Relaxed structures: amorphous SiO2/HfO2 with an oxide layer of 75% Ba and 25% Pa

Each slab has the added oxide between SiO2 below and HfO2 above. Learned potentials melted, quenched and relaxed it. DFT then relaxed only its middle, for up to 12 steps.

A slab (Ba6Hf24O107Pa2Si24), relaxed in r2SCAN:
163
Lattice="10.5 0 0 0 10.5 0 0 0 30" pbc="T T F"
O 4.412 6.795 5.445
O 7.144 5.593 5.546
O 6.762 8.245 5.584
O 9.366 8.758 5.593
O 7.743 0.365 5.778
O 1.712 7.989 5.775
O 9.973 4.476 6.027
O 1.966 5.513 5.981
Si 6.051 6.814 5.96
Si 2.872 6.86 6.165
Si 7.913 9.271 6.173
O 7.751 3.126 6.323
Si 8.308 4.665 6.349
Si 0.274 8.526 6.413
O 5.55 1.588 6.454
Si 7.18 1.645 6.654
Si 0.908 4.649 6.886
O 0.64 10.018 6.904
O 3.124 0.401 7.005
O 1.903 3.441 7.409
Si 4.538 0.977 7.572
O 5.881 6.712 7.572
O 10.245 7.582 7.612
O 8.402 5.485 7.747
O 3.268 7.054 7.743
O 7.734 9.245 7.822
Si 1.796 0.036 7.875
O 4.245 4.676 7.947
O 7.498 1.3 8.232
O 0.429 5.288 8.319
Si 4.544 6.226 8.329
Si 3.195 3.532 8.421
Si 9.655 6.299 8.397
O 5.365 10.351 8.422
O 4.045 2.17 8.53
O 1.057 1.199 8.769
Si 6.973 10.341 8.78
O 2.264 9.379 8.92
O 2.628 4.166 9.807
O 4.806 6.499 9.892
O 9.194 6.607 9.885
O 1.777 6.91 10.124
Si 1.971 8.488 10.204
O 7.084 10.075 10.337
Si 0.868 0.622 10.428
O 0.644 9.442 10.64
Ba 8.585 4.208 10.754
Si 2.042 5.376 10.773
O 10.015 1.295 11.007
O 3.271 8.824 11.099
O 2.268 0.772 11.325
O 0.671 4.92 11.406
Si 4.883 6.044 11.472
O 5.916 4.849 11.727
Si 6.485 0.112 11.77
O 3.319 5.612 11.817
O 4.855 0.363 11.905
Si 3.333 10.174 11.989
O 7.392 1.421 12.084
Ba 9.382 8.183 12.117
O 5.327 7.323 12.416
Si 9.116 1.434 12.499
O 6.872 9.382 12.72
O 9.327 2.965 12.871
O 9.366 0.119 13.338
O 0.996 7.609 13.448
O 2.956 9.563 13.451
Si 6.095 8.19 13.551
Ba 5.114 3.467 13.739
Ba 0.608 4.772 13.872
O 7.477 7.489 14.157
Si 2.282 8.167 14.191
O 2.618 3.304 14.342
O 3.257 6.837 14.55
O 5.285 8.927 14.702
O 5.74 5.932 15.013
O 8.534 5.38 15.216
Si 7.287 6.395 15.451
O 8.447 2.141 15.673
Si 4.272 6.276 15.738
O 2.08 8.816 15.667
Ba 8.11 10.053 15.853
O 3.226 1.241 16.02
Hf 2.624 3.161 16.243
O 3.859 4.777 16.207
Pa 3.948 9.858 16.371
O 0.718 3.768 16.517
O 5.756 0.36 16.709
Pa 8.831 3.663 16.778
O 7.235 7.287 16.787
O 4.403 7.454 16.852
O 6.932 4.491 17.081
Ba 0.934 7.575 17.761
O 2.311 9.835 18.173
O 9.744 5.28 18.271
O 9.973 9.714 18.337
O 7.377 2.25 18.422
O 2.085 2.356 18.393
O 2.228 5.47 18.372
O 4.77 2.349 18.501
O 10.022 2.331 18.502
Hf 5.981 7.66 18.479
O 4.769 9.387 18.502
O 7.276 9.416 18.46
O 5.128 5.776 18.734
Hf 6.122 0.607 18.815
Hf 6.02 3.939 18.791
Hf 0.889 0.64 18.882
Hf 0.942 4.045 18.881
O 7.576 7.28 19.695
Hf 8.751 9.29 19.907
O 7.618 4.179 20.023
Hf 3.475 5.857 19.994
O 2.396 7.602 19.951
Hf 3.401 9.304 20.049
Hf 3.458 2.329 20.094
Hf 8.686 2.284 20.068
Hf 8.886 5.848 20.07
O 7.6 0.562 20.291
O 2.262 0.6 20.373
O 2.326 4.034 20.391
O 10.003 7.581 20.42
O 4.883 7.685 20.436
O 4.849 0.607 20.466
O 10.105 0.593 20.492
O 4.84 3.984 20.531
O 10.144 4.058 20.52
O 8.95 2.327 22.138
O 8.948 5.826 22.138
O 8.948 9.327 22.138
O 3.696 2.329 22.162
O 3.695 5.828 22.161
O 3.695 9.327 22.162
O 0.978 2.321 22.348
O 6.223 2.33 22.346
O 0.977 5.823 22.345
O 6.222 5.827 22.346
O 0.978 9.323 22.348
O 6.22 9.328 22.348
Hf 5.108 0.579 22.643
Hf 10.363 0.572 22.626
Hf 5.108 4.078 22.644
Hf 10.363 4.072 22.623
Hf 5.108 7.577 22.644
Hf 10.363 7.573 22.623
Hf 2.443 2.321 23.745
Hf 7.7 2.327 23.726
Hf 2.442 5.822 23.743
Hf 7.7 5.826 23.726
Hf 2.443 9.322 23.745
Hf 7.699 9.326 23.726
O 3.738 0.576 24.118
O 8.991 0.577 24.094
O 3.739 4.076 24.119
O 8.993 4.074 24.094
O 3.739 7.573 24.119
O 8.992 7.577 24.093
O 1.295 0.572 24.166
O 6.552 0.58 24.161
O 1.295 4.072 24.161
O 6.553 4.079 24.162
O 1.295 7.571 24.162
O 6.553 7.577 24.16

A slab (Ba6Hf24O107Pa2Si24), relaxed in r2SCAN:
163
Lattice="10.5 0 0 0 10.5 0 0 0 30" pbc="T T F"
O 4.008 6.889 5.408
O 0.987 2.714 5.546
O 1.86 5.415 5.534
O 1.375 8.033 5.592
O 0.278 0.039 5.738
O 5.607 4.732 5.778
O 6.736 7.254 5.793
O 9.162 8.438 5.946
Si 2.464 6.873 6.005
O 5.872 1.86 6.129
Si 5.41 6.345 6.102
Si 0.933 4.253 6.167
Si 0.179 8.973 6.245
O 9.908 4.815 6.273
Si 1.073 1.298 6.397
O 6.916 9.828 6.391
O 2.594 0.757 6.619
Si 6.163 3.413 6.595
O 7.766 3.491 6.614
Si 7.649 8.38 6.583
Si 6.219 0.589 7.126
Si 8.824 4.387 7.413
O 2.664 7.051 7.625
O 1.383 4.031 7.697
O 5.21 6.527 7.701
O 4.829 0.07 7.822
O 0.377 8.959 7.843
O 0.527 1.597 7.927
Si 3.307 0.58 8.074
O 5.564 3.476 8.096
O 8.032 5.595 8.093
O 7.292 1.156 8.238
O 7.77 8.082 8.194
Si 3.836 6.4 8.552
O 3.392 2.081 8.696
Si 0.557 3.048 8.676
O 9.531 3.603 8.654
O 3.46 4.846 8.674
Si 4.21 3.451 8.96
O 2.446 10.055 9.036
Si 7.77 6.746 9.212
Si 0.982 9.416 9.234
O 4.012 7.354 9.84
O 0.177 0.114 9.937
Si 7.198 1.274 9.872
O 1.148 2.894 10.149
O 6.409 6.577 10.127
O 0.941 8.157 10.238
O 8.918 6.563 10.362
O 5.678 1.185 10.53
O 7.371 2.819 10.483
O 4.641 3.562 10.511
O 8.197 0.245 10.616
Si 5.243 7.414 10.92
Si 9.704 0.256 11.198
Si 5.871 2.752 11.201
O 5.939 8.773 11.447
O 10.132 4.428 11.541
Si 0.461 3.054 11.625
O 9.962 1.73 11.839
Si 9.3 5.815 11.797
Si 0.636 8.222 11.832
O 10.104 9.472 12.124
Ba 3.384 1.044 12.315
O 4.388 6.881 12.26
O 0.002 6.844 12.393
O 2.1 8.51 12.48
O 5.71 2.927 12.748
O 1.545 3.029 12.77
O 8.216 5.475 12.879
Si 6.077 9.159 13.109
Si 3.457 7.929 13.204
O 6.68 0.085 13.436
O 4.404 9.227 13.406
Ba 7.944 2.183 13.991
O 6.719 7.985 13.972
Ba 6.017 5.404 14.242
O 2.583 0.809 14.527
Ba 1.211 4.904 14.542
O 3.006 7.189 14.526
O 9.679 0.462 14.688
Hf 0.904 0.847 15.458
O 3.581 4.831 15.569
Ba 8.207 9.174 15.802
O 6.333 3.05 15.916
Ba 3.92 2.295 16.314
O 1.202 2.696 16.253
O 5.574 6.659 16.581
Pa 3.493 6.568 16.682
O 1.114 10.018 16.842
O 9.083 2.861 16.93
O 1.475 5.973 16.968
O 7.188 0.581 17.613
Hf 7.287 2.685 17.564
Pa 0.403 2.922 18.28
O 4.706 0.868 18.442
O 7.061 4.674 18.407
O 4.245 5.337 18.353
O 7.306 8.161 18.388
O 2.124 7.984 18.492
O 4.74 8.223 18.53
O 9.982 0.891 18.578
O 9.807 4.878 18.575
O 10.071 8.099 18.583
Hf 6.091 6.443 18.677
O 2.046 1.629 18.834
Hf 0.843 9.739 18.78
Hf 6.061 9.86 18.82
Hf 0.835 6.353 18.964
O 1.798 4.361 19.148
O 7.62 2.636 19.71
Hf 3.568 1.088 20.033
Hf 8.483 4.622 20.036
Hf 3.488 4.791 20.142
Hf 8.664 8.115 20.06
Hf 3.432 8.158 20.103
Hf 8.771 1.051 20.167
O 7.501 6.406 20.235
O 2.318 9.89 20.172
O 7.514 9.955 20.228
O 2.264 6.46 20.446
O 4.344 2.947 20.508
O 10.022 2.882 20.492
O 4.854 6.415 20.535
O 9.998 6.431 20.587
O 10.062 9.81 20.575
O 4.834 9.885 20.573
O 3.603 1.145 22.227
O 8.853 1.149 22.216
O 3.603 4.644 22.228
O 8.857 4.651 22.213
O 3.599 8.152 22.228
O 8.853 8.159 22.213
O 0.885 1.15 22.419
O 6.131 1.147 22.422
O 0.885 4.647 22.415
O 6.131 4.65 22.414
O 6.129 8.15 22.415
O 0.882 8.151 22.421
Hf 5.017 2.897 22.708
Hf 10.27 2.897 22.698
Hf 5.016 6.399 22.708
Hf 10.272 6.399 22.697
Hf 5.014 9.898 22.711
Hf 10.268 9.901 22.701
Hf 2.354 1.146 23.814
Hf 7.608 1.147 23.804
Hf 2.353 4.644 23.811
Hf 7.607 4.65 23.798
Hf 2.352 8.148 23.814
Hf 7.606 8.15 23.8
O 1.206 2.899 24.235
O 3.651 2.894 24.184
O 6.462 2.902 24.229
O 8.901 2.9 24.169
O 1.209 6.396 24.229
O 3.651 6.397 24.184
O 6.463 6.4 24.228
O 8.904 6.402 24.166
O 1.207 9.899 24.235
O 3.65 9.897 24.189
O 6.46 9.896 24.233
O 8.902 9.901 24.177

A slab (Ba6Hf24O107Pa2Si24), relaxed in r2SCAN:
163
Lattice="10.5 0 0 0 10.5 0 0 0 30" pbc="T T F"
O 7.545 0.778 5.405
O 10.329 0.141 5.521
O 1.851 8.677 5.633
O 4.796 1.503 5.749
O 2.276 0.732 5.899
O 6.737 3.185 5.917
O 2.401 5.958 5.851
Si 8.825 0.057 6.133
O 4.416 7.71 6.134
O 8.548 8.969 6.128
Si 6.364 1.635 6.162
Si 1.202 10.078 6.226
O 6.147 5.694 6.329
Si 2.773 7.508 6.286
O 2.776 3.269 6.409
Si 3.366 1.736 6.516
Si 2.027 4.667 6.819
O 0.393 4.509 6.865
Si 6.69 4.343 7.029
O 9.346 6.672 7.069
Si 5.548 6.995 7.09
Si 8.456 7.984 7.394
O 8.212 4.478 7.572
O 6.854 7.806 7.602
O 8.913 0.657 7.665
O 6.475 1.238 7.744
Si 9.656 5.201 7.68
O 0.888 9.844 7.817
O 2.497 7.604 7.886
O 3.584 1.217 8.031
O 5.593 3.934 8.171
O 2.55 5.073 8.307
O 4.798 6.534 8.45
Si 7.773 1.135 8.727
O 9.142 8.653 8.698
Si 3.217 6.475 8.796
Si 0.05 9.358 9.119
O 10.115 5.268 9.228
O 7.588 2.631 9.345
Si 6.016 3.144 9.545
Si 3.704 1.016 9.622
O 3.648 9.871 9.927
O 10.212 0.139 10.05
O 7.468 0.218 10.024
O 5.024 1.91 9.959
O 1.167 8.597 10.067
O 3.215 7.114 10.287
O 2.523 1.643 10.533
Si 2.708 8.665 10.59
O 6.066 4.281 10.711
Si 9.434 5.407 10.74
O 8.483 6.645 10.787
Ba 6.509 7.951 11.033
O 8.648 4.078 11.303
Si 7.418 0.776 11.616
Si 10.072 10.483 11.69
O 0.239 5.48 11.768
O 6.784 2.223 11.95
Si 7.154 3.808 11.872
Si 1.926 1.731 12.04
O 8.95 1.078 12.103
O 1.004 3.023 12.196
O 2.845 8.787 12.193
O 9.616 9.076 12.195
O 1.002 0.441 12.352
O 6.689 10.114 12.378
Si 0.645 4.411 12.964
O 3.09 1.776 13.164
O 5.023 7.561 13.182
O 6.85 4.441 13.312
Ba 0.609 7.587 13.407
Si 3.851 8.578 13.546
O 1.895 4.951 13.806
O 4.403 10.083 13.915
O 9.895 4.243 13.998
Si 3.988 1.088 14.342
Ba 4.394 5.366 14.492
O 2.902 8.028 14.723
Ba 7.575 10.171 14.74
O 5.193 2.081 14.765
O 9.108 7.97 15.009
Pa 8.01 3.849 15.215
O 8.712 2.027 15.346
O 7.449 5.852 15.685
O 3.178 1.028 15.766
Ba 1.001 2.675 15.809
O 6.096 0.373 16.731
O 6.238 3.631 16.721
Pa 8.948 6.987 16.698
O 9.477 4.527 16.83
Hf 4.826 2.058 16.865
O 3.313 3.546 16.955
Ba 2.628 9.242 17.162
O 0.054 8.281 17.387
O 7.903 8.685 17.707
O 4.844 8.414 18.178
O 0.708 0.348 18.3
O 4.351 0.661 18.436
O 0.928 3.098 18.376
Hf 6.216 9.886 18.43
O 4.471 5.679 18.452
O 8 5.967 18.536
O 8.127 0.509 18.599
Hf 6.27 4.561 18.574
O 1.012 5.631 18.566
Hf 2.71 4.307 18.729
Hf 9.649 9.605 18.66
Hf 9.778 4.221 18.875
O 5.062 3.06 19.029
O 7.84 3.333 19.096
O 2.609 7.949 19.647
Hf 4.511 7.23 19.754
Hf 1.051 1.501 19.897
O 9.736 7.962 19.924
O 2.699 2.775 20.033
O 6.397 8.18 20.076
Hf 4.304 1.542 20.207
Hf 8.158 1.642 20.199
Hf 1.081 6.831 20.173
O 9.9 2.65 20.259
Hf 7.937 6.984 20.309
O 6.233 0.584 20.405
O 9.766 0.163 20.509
O 2.699 0.315 20.545
O 2.726 5.51 20.512
O 6.308 5.547 20.467
O 9.737 5.457 20.526
O 1.003 3.654 22.119
O 4.504 3.653 22.116
O 8.006 3.655 22.114
O 0.996 8.905 22.112
O 4.505 8.903 22.112
O 8.015 8.905 22.112
O 1.003 0.932 22.306
O 4.504 0.928 22.307
O 8.006 0.932 22.303
O 1.001 6.179 22.308
O 4.503 6.178 22.308
O 8.004 6.181 22.303
Hf 2.75 5.064 22.602
Hf 6.254 5.065 22.598
Hf 9.752 5.062 22.599
Hf 2.751 10.318 22.595
Hf 6.257 10.316 22.593
Hf 9.754 10.313 22.597
Hf 1.003 2.398 23.701
Hf 4.504 2.4 23.698
Hf 8.006 2.398 23.697
Hf 1 7.652 23.696
Hf 4.503 7.651 23.695
Hf 8.005 7.651 23.694
O 9.754 1.248 24.124
O 2.753 1.252 24.122
O 6.255 1.251 24.121
O 2.754 3.693 24.074
O 6.255 3.693 24.069
O 9.749 3.691 24.073
O 2.752 6.504 24.123
O 6.254 6.503 24.122
O 9.751 6.499 24.124
O 2.75 8.944 24.063
O 6.256 8.943 24.063
O 9.754 8.942 24.074

A slab (Ba6Hf24O107Pa2Si24), relaxed in r2SCAN:
163
Lattice="10.5 0 0 0 10.5 0 0 0 30" pbc="T T F"
O 3.939 5.173 5.427
O 6.318 6.711 5.404
O 8.316 8.392 5.583
O 9.181 1.003 5.725
O 1.421 1.264 5.658
O 1.202 4.577 5.723
O 3.978 0.631 5.859
O 8.992 4.563 5.921
O 10.44 6.802 5.931
O 5.67 9.144 5.891
O 0.269 9.429 5.859
O 6.534 1.057 6.083
Si 5.37 5.598 6.096
Si 0.126 0.5 6.242
Si 6.825 8.054 6.166
O 6.305 4.277 6.253
Si 2.709 4.539 6.315
Si 9.786 8.22 6.289
Si 10.389 5.257 6.404
Si 5.329 0.082 6.534
Si 2.78 1.459 6.527
O 3.137 3.019 6.612
Si 7.97 1.132 6.806
Si 7.769 4.099 6.911
O 8.038 2.604 7.441
O 4.993 6.322 7.497
O 2.613 5.385 7.699
O 7.034 8.044 7.795
O 0.086 0.824 7.854
O 9.595 8.329 7.905
O 8.042 10.459 7.918
O 2.591 0.856 8.028
O 10.423 5.112 8.038
O 5.168 0.045 8.157
O 7.86 4.992 8.261
Si 3.793 6.082 8.54
Si 8.206 8.943 8.483
Si 1.27 0.757 8.955
Si 9.235 4.966 9.13
O 4.211 4.747 9.498
O 3.439 7.322 9.52
Si 5.026 0.369 9.733
O 1.027 2.106 9.793
O 1.079 9.995 9.899
O 4.858 1.982 9.956
O 9.459 3.648 10.03
O 8.424 9.066 10.044
O 9.138 6.181 10.199
O 3.786 9.918 10.189
Si 4.436 3.496 10.547
O 6.223 10.191 10.623
Si 10.328 2.544 10.796
Si 3.65 8.403 10.78
Si 7.347 9.187 11.243
O 9.414 1.316 11.296
O 3.036 3.241 11.327
Si 1.379 9.905 11.492
O 5.51 3.999 11.6
O 2.205 8.508 11.59
Si 8.43 6.434 11.69
O 7.272 7.618 11.667
Ba 1.296 5.812 11.917
O 4.682 7.999 11.894
O 2.061 0.775 12.042
O 0.65 3.109 12.081
O 7.731 5.065 12.157
O 0.032 9.653 12.328
Si 2.151 2.402 12.427
O 7.971 9.988 12.522
Si 9.409 0.314 12.595
O 9.625 6.812 12.667
Si 6.401 4.445 12.894
O 2.889 6.351 13.654
O 6.664 3.187 13.831
O 5.758 5.633 13.836
O 2.523 2.606 13.92
O 9.557 0.904 14.036
Pa 4.38 7.464 14.146
O 5.799 8.632 14.804
Ba 7.133 0.883 14.872
Ba 8.955 7.886 14.883
O 2.972 8.75 15.482
Ba 1.383 1.013 15.65
O 0.719 6.179 15.97
Ba 5.681 4.107 16.076
O 0.27 9.187 16.359
O 0.246 3.134 16.54
O 8.118 9.674 16.514
O 7.867 2.516 16.725
O 3.202 3.018 16.75
O 3.296 6.17 16.738
Hf 1.68 7.784 16.67
Hf 1.645 4.508 16.768
Ba 4.678 9.7 17.391
Hf 9.332 9.66 17.967
Pa 9.171 2.821 18.144
O 0.027 0.952 18.225
O 7.928 4.865 18.232
O 5.446 1.499 18.271
O 5.47 7.526 18.349
O 0.114 7.706 18.386
O 5.119 4.522 18.549
O 0.103 4.789 18.455
O 2.689 8.133 18.51
O 2.606 4.525 18.569
O 2.769 0.83 18.693
Hf 3.795 2.65 18.712
Hf 3.913 6.249 18.744
O 8.193 8.152 18.907
O 8.121 0.481 18.999
Hf 9.135 6.302 18.997
Hf 1.217 1.108 19.913
Hf 6.526 1.15 19.934
O 7.724 2.876 19.905
Hf 6.556 4.513 19.979
Hf 1.309 7.885 20.016
Hf 6.504 7.877 20.014
Hf 1.33 4.484 20.11
O 2.459 2.771 20.294
O 10.46 2.785 20.328
O 2.514 6.261 20.294
O 5.668 9.745 20.349
O 7.747 6.175 20.427
O 0.445 9.733 20.402
O 5.22 2.799 20.518
O 5.209 6.268 20.524
O 10.478 6.284 20.551
O 1.206 1.007 22.154
O 6.457 1.007 22.156
O 1.207 4.516 22.151
O 6.457 4.512 22.155
O 1.209 8.014 22.153
O 6.458 8.013 22.155
O 3.93 1.017 22.349
O 9.179 1.018 22.349
O 9.178 4.516 22.348
O 3.93 8.015 22.348
O 9.181 8.015 22.349
O 3.93 4.516 22.35
Hf 5.044 2.767 22.642
Hf 10.293 2.768 22.638
Hf 5.045 6.267 22.639
Hf 10.295 6.266 22.636
Hf 5.045 9.766 22.638
Hf 10.295 9.766 22.636
Hf 2.459 1.013 23.738
Hf 7.71 1.014 23.74
Hf 2.458 4.515 23.738
Hf 7.71 4.515 23.74
Hf 2.459 8.015 23.738
Hf 7.711 8.014 23.739
O 1.167 2.767 24.107
O 6.416 2.765 24.113
O 1.166 6.267 24.11
O 6.416 6.269 24.111
O 1.166 9.766 24.11
O 6.417 9.767 24.111
O 3.607 2.765 24.166
O 8.858 2.767 24.165
O 3.607 6.265 24.163
O 8.858 6.264 24.164
O 3.607 9.765 24.162
O 8.858 9.765 24.162

A slab (Ba6Hf24O107Pa2Si24), relaxed in r2SCAN:
163
Lattice="10.5 0 0 0 10.5 0 0 0 30" pbc="T T F"
O 1.486 5.811 5.291
O 2.027 2.975 5.547
O 1.448 0.438 5.585
O 0.643 8.482 5.647
O 9.312 0.175 5.966
O 3.98 1.221 5.962
O 10.128 4.132 6.044
Si 1.259 4.335 6.004
O 6.756 0.891 6.128
Si 1.515 7.2 6.2
O 5.111 9.277 6.208
Si 0.287 9.986 6.207
Si 2.407 1.551 6.281
O 3.102 7.544 6.414
Si 5.26 0.381 6.533
Si 8.188 0.898 6.94
Si 4.492 8.036 7.092
O 7.865 5.227 7.221
O 8.543 2.497 7.266
Si 9.067 4.085 7.299
O 5.612 6.841 7.287
O 1.867 4.511 7.507
O 0.76 6.857 7.606
O 0.387 9.993 7.83
O 2.063 1.444 7.911
O 5.217 0.581 8.133
Si 6.961 6.324 8.086
O 8.077 10.421 8.285
Si 0.943 5.465 8.427
O 7.754 7.709 8.519
O 4.125 8.691 8.549
O 10.018 4.666 8.55
Si 0.948 0.635 8.831
Si 7.771 9.156 9.24
Si 4.861 9.972 9.242
O 6.575 5.56 9.451
O 10.282 1.52 9.604
O 1.6 5.71 9.844
O 6.277 9.392 9.823
O 1.712 10.458 10.078
O 8.926 9.041 10.358
O 4.005 10.333 10.517
Ba 2.573 7.9 10.66
Si 6.907 5.779 11.019
Si 2.7 0.797 11.179
O 3.68 2.124 11.151
Si 10.318 1.669 11.266
O 8.113 6.8 11.26
O 1.369 1.938 11.596
O 5.505 6.32 11.648
Si 9.211 7.951 11.554
O 7.347 4.395 11.708
O 0.232 7.513 11.742
O 9.919 0.314 12.041
O 9.417 2.864 11.95
Ba 1.143 4.888 12.261
O 3.811 4.385 12.435
Si 4.131 2.793 12.535
O 2.673 10.412 12.619
Si 8.487 3.973 12.79
Si 4.521 5.802 12.838
O 5.62 2.458 12.879
O 8.789 8.666 12.982
O 7.539 0.504 13.145
O 3.361 6.861 13.055
Si 8.942 10.276 13.209
O 9.434 5.072 13.396
O 3.18 2.194 13.786
Si 3.19 0.548 14.068
O 7.613 3.47 14.149
O 5.538 5.436 14.087
Ba 1.131 8.394 14.249
O 4.71 0.061 14.399
Hf 6.285 1.289 14.419
O 9.718 10.421 14.63
Si 6.436 4.348 14.94
O 2.173 0.165 15.223
O 1.442 5.472 15.209
O 5.554 3.064 15.499
Ba 5.636 7.818 15.94
O 7.2 0.525 15.994
Ba 1.158 2.443 16.04
O 6.813 5.183 16.247
O 2.897 7.639 16.195
Si 2.304 6.113 16.385
Hf 9.036 10.351 16.531
O 0.394 9.072 16.885
O 3.514 5.122 16.983
Ba 9.267 5.578 16.972
O 7.958 8.681 16.966
O 9.226 1.812 17.065
O 3.427 2.161 17.297
Hf 4.78 3.504 17.348
O 1.311 6.284 17.708
Pa 2.053 8.968 18.087
O 5.811 7.764 18.526
O 1.187 0.495 18.614
Hf 8.1 1.967 18.774
O 6.273 3.068 18.756
O 1.385 3.535 18.815
O 9.086 10.483 18.764
O 9.095 3.707 18.906
O 3.631 10.436 18.909
O 8.965 7.097 18.973
O 3.276 7.235 19.06
Pa 7.586 8.778 19.118
O 3.891 3.779 19.187
Hf 2.518 5.332 19.16
O 6.596 0.411 19.335
Hf 2.609 1.85 19.279
O 0.904 8.722 19.886
Hf 10.444 0.136 20.343
O 6.237 5.624 20.313
Hf 10.386 3.682 20.396
O 1.033 5.526 20.428
Hf 4.912 7.232 20.371
Hf 5.365 3.975 20.54
Hf 10.159 7.042 20.529
Hf 4.971 10.442 20.468
O 1.114 1.84 20.732
O 9.016 1.821 20.697
O 4.046 1.8 20.845
O 6.283 8.769 20.819
O 3.783 5.412 20.944
O 9.109 8.919 20.947
O 9.15 5.325 21.045
O 3.774 8.878 21.02
O 4.996 0.123 22.59
O 10.243 0.133 22.578
O 5 3.626 22.587
O 10.245 3.63 22.581
O 5 7.118 22.593
O 10.247 7.127 22.582
O 2.469 0.119 22.774
O 7.716 0.134 22.781
O 2.47 3.618 22.775
O 7.718 3.635 22.786
O 2.474 7.117 22.78
O 7.718 7.13 22.785
Hf 3.586 1.87 23.067
Hf 8.831 1.883 23.066
Hf 3.588 5.366 23.07
Hf 8.833 5.382 23.07
Hf 3.586 8.87 23.072
Hf 8.831 8.882 23.065
Hf 0.996 0.121 24.162
Hf 6.247 0.128 24.175
Hf 0.997 3.619 24.165
Hf 6.247 3.628 24.177
Hf 0.998 7.119 24.166
Hf 6.249 7.126 24.179
O 4.953 1.878 24.544
O 10.204 1.878 24.538
O 10.201 5.377 24.544
O 10.2 8.882 24.536
O 2.145 1.867 24.588
O 7.396 1.88 24.597
O 2.142 5.366 24.589
O 4.95 5.37 24.552
O 7.395 5.382 24.603
O 2.141 8.868 24.589
O 4.95 8.876 24.551
O 7.393 8.88 24.594

A slab (Ba6Hf24O107Pa2Si24), relaxed in r2SCAN:
163
Lattice="10.5 0 0 0 10.5 0 0 0 30" pbc="T T F"
O 3.78 10.468 5.294
O 1.109 0.936 5.373
O 9.047 0.356 5.583
O 6.567 9.819 5.553
O 8.426 7.992 5.711
Si 2.573 0.771 6.053
Si 8.095 9.594 6.085
Si 10.237 1.318 6.208
O 10.096 2.97 6.218
O 6.473 6.124 6.21
Si 5.128 10.182 6.218
O 3.135 2.263 6.392
O 8.878 5.301 6.457
Si 7.968 6.648 6.567
O 5.051 3.951 6.737
O 5.435 1.147 6.9
O 4.681 8.892 7.103
Si 4.541 2.48 7.188
Si 9.962 4.317 7.18
Si 5.628 5.337 7.36
O 0.673 5.413 7.46
O 2.347 10.496 7.489
O 8.275 9.634 7.698
O 10.433 0.871 7.762
O 2.32 7.533 7.878
O 4.578 6.407 7.968
O 7.896 7.128 8.136
Si 3.906 7.888 8.117
O 10.276 7.886 8.341
Si 0.96 6.769 8.353
Si 1.273 0.52 8.593
O 9.624 3.639 8.627
O 6.603 4.826 8.559
Si 8.754 8.41 8.649
O 4.354 2.448 8.795
O 1.81 1.989 9.103
O 4.429 8.316 9.6
Si 2.986 2.884 9.744
O 2.827 4.469 9.741
O 1.25 6.559 9.921
O 1.212 10.077 9.886
Si 6.966 5.004 10.12
Si 9.623 3.927 10.175
O 8.531 8.623 10.212
O 8.564 5.174 10.332
O 6.725 1.137 10.45
O 6.195 6.319 10.687
O 0.503 4.332 10.834
Si 2.173 5.571 10.811
Si 4.881 7.282 10.807
Ba 4.533 0.211 10.896
O 9.01 2.633 10.905
O 6.63 3.731 11.105
O 3.661 6.337 11.127
Si 7.468 2.24 11.259
O 2.987 2.501 11.367
Si 1.267 9.852 11.558
Si 8.985 8.387 11.774
O 5.36 8.358 11.923
O 2.583 9.122 12.018
O 10.385 9.142 11.993
O 1.201 0.842 12.239
O 9.065 6.88 12.301
O 1.78 5.694 12.388
O 7.838 9.138 12.649
Si 1.94 2.196 12.696
O 7.644 1.804 12.842
Pa 10.303 5.162 13.021
Si 6.336 8.867 13.159
O 0.791 3.169 13.271
O 5.779 10.4 13.443
O 5.366 2.534 13.561
Ba 6.398 5.229 13.664
Si 6.455 1.359 13.854
O 2.929 2.015 13.98
O 8.758 4.373 14.01
Ba 2.897 7.301 14.29
O 6.155 7.805 14.315
O 3.974 4.537 14.547
Si 4.141 2.948 14.603
O 0.396 6.255 14.711
O 6.97 1.365 15.348
Ba 9.524 2.192 15.435
O 4.586 2.451 16.078
O 3.812 8.267 16.401
Hf 10.443 5.961 16.657
Ba 6.302 8.777 16.79
O 10.439 4.03 16.936
O 7.908 3.377 17.101
O 1.741 6.522 17.122
O 8.827 7.066 17.142
Hf 6.315 2.205 17.307
O 7.466 0.49 17.679
Ba 2.958 3.971 17.663
Hf 2.999 7.771 18.093
O 5.613 3.997 18.379
O 4.158 6.182 18.601
O 1.85 9.417 18.628
O 4.968 1.444 18.727
O 2.148 1.85 18.779
O 9.996 1.956 18.843
Hf 9.02 3.791 18.755
O 10.213 5.632 18.858
O 4.484 9.134 18.898
O 9.553 9.115 19.071
Hf 8.75 7.167 19.156
Hf 3.226 0.306 19.291
Hf 8.617 0.475 19.329
O 6.857 7.788 19.335
O 7.769 5.324 19.528
O 7.554 2.438 19.58
Pa 5.613 5.432 19.886
O 1.825 7.293 20.105
O 1.942 3.978 20.243
Hf 0.892 2.137 20.394
Hf 0.701 9.082 20.389
O 7.061 0.045 20.512
Hf 5.879 1.882 20.495
Hf 5.702 8.981 20.493
Hf 0.865 5.57 20.553
O 1.916 0.266 20.808
O 9.945 3.762 20.827
O 4.882 3.634 20.94
O 9.855 7.278 20.935
O 4.558 0.266 20.973
O 9.932 0.344 20.952
O 4.815 7.232 21.006
O 0.62 2 22.594
O 5.873 2 22.599
O 0.623 5.496 22.592
O 5.872 5.502 22.6
O 0.622 8.997 22.594
O 5.876 8.997 22.598
O 3.348 2.003 22.796
O 8.593 2.001 22.787
O 3.346 5.504 22.794
O 8.596 5.504 22.787
O 3.345 9.005 22.796
O 8.597 9.001 22.788
Hf 4.461 0.253 23.087
Hf 9.711 0.253 23.075
Hf 4.462 3.754 23.084
Hf 9.71 3.752 23.073
Hf 4.46 7.255 23.086
Hf 9.712 7.252 23.075
Hf 1.874 2.002 24.18
Hf 7.127 2 24.181
Hf 1.874 5.5 24.18
Hf 7.129 5.502 24.181
Hf 1.872 9.001 24.181
Hf 7.129 8.999 24.181
O 0.581 0.252 24.549
O 0.581 3.752 24.548
O 0.58 7.252 24.549
O 3.021 0.253 24.611
O 5.835 0.251 24.556
O 8.277 0.251 24.603
O 3.022 3.752 24.608
O 5.834 3.754 24.557
O 8.275 3.752 24.6
O 3.02 7.252 24.609
O 5.834 7.257 24.556
O 8.277 7.25 24.605
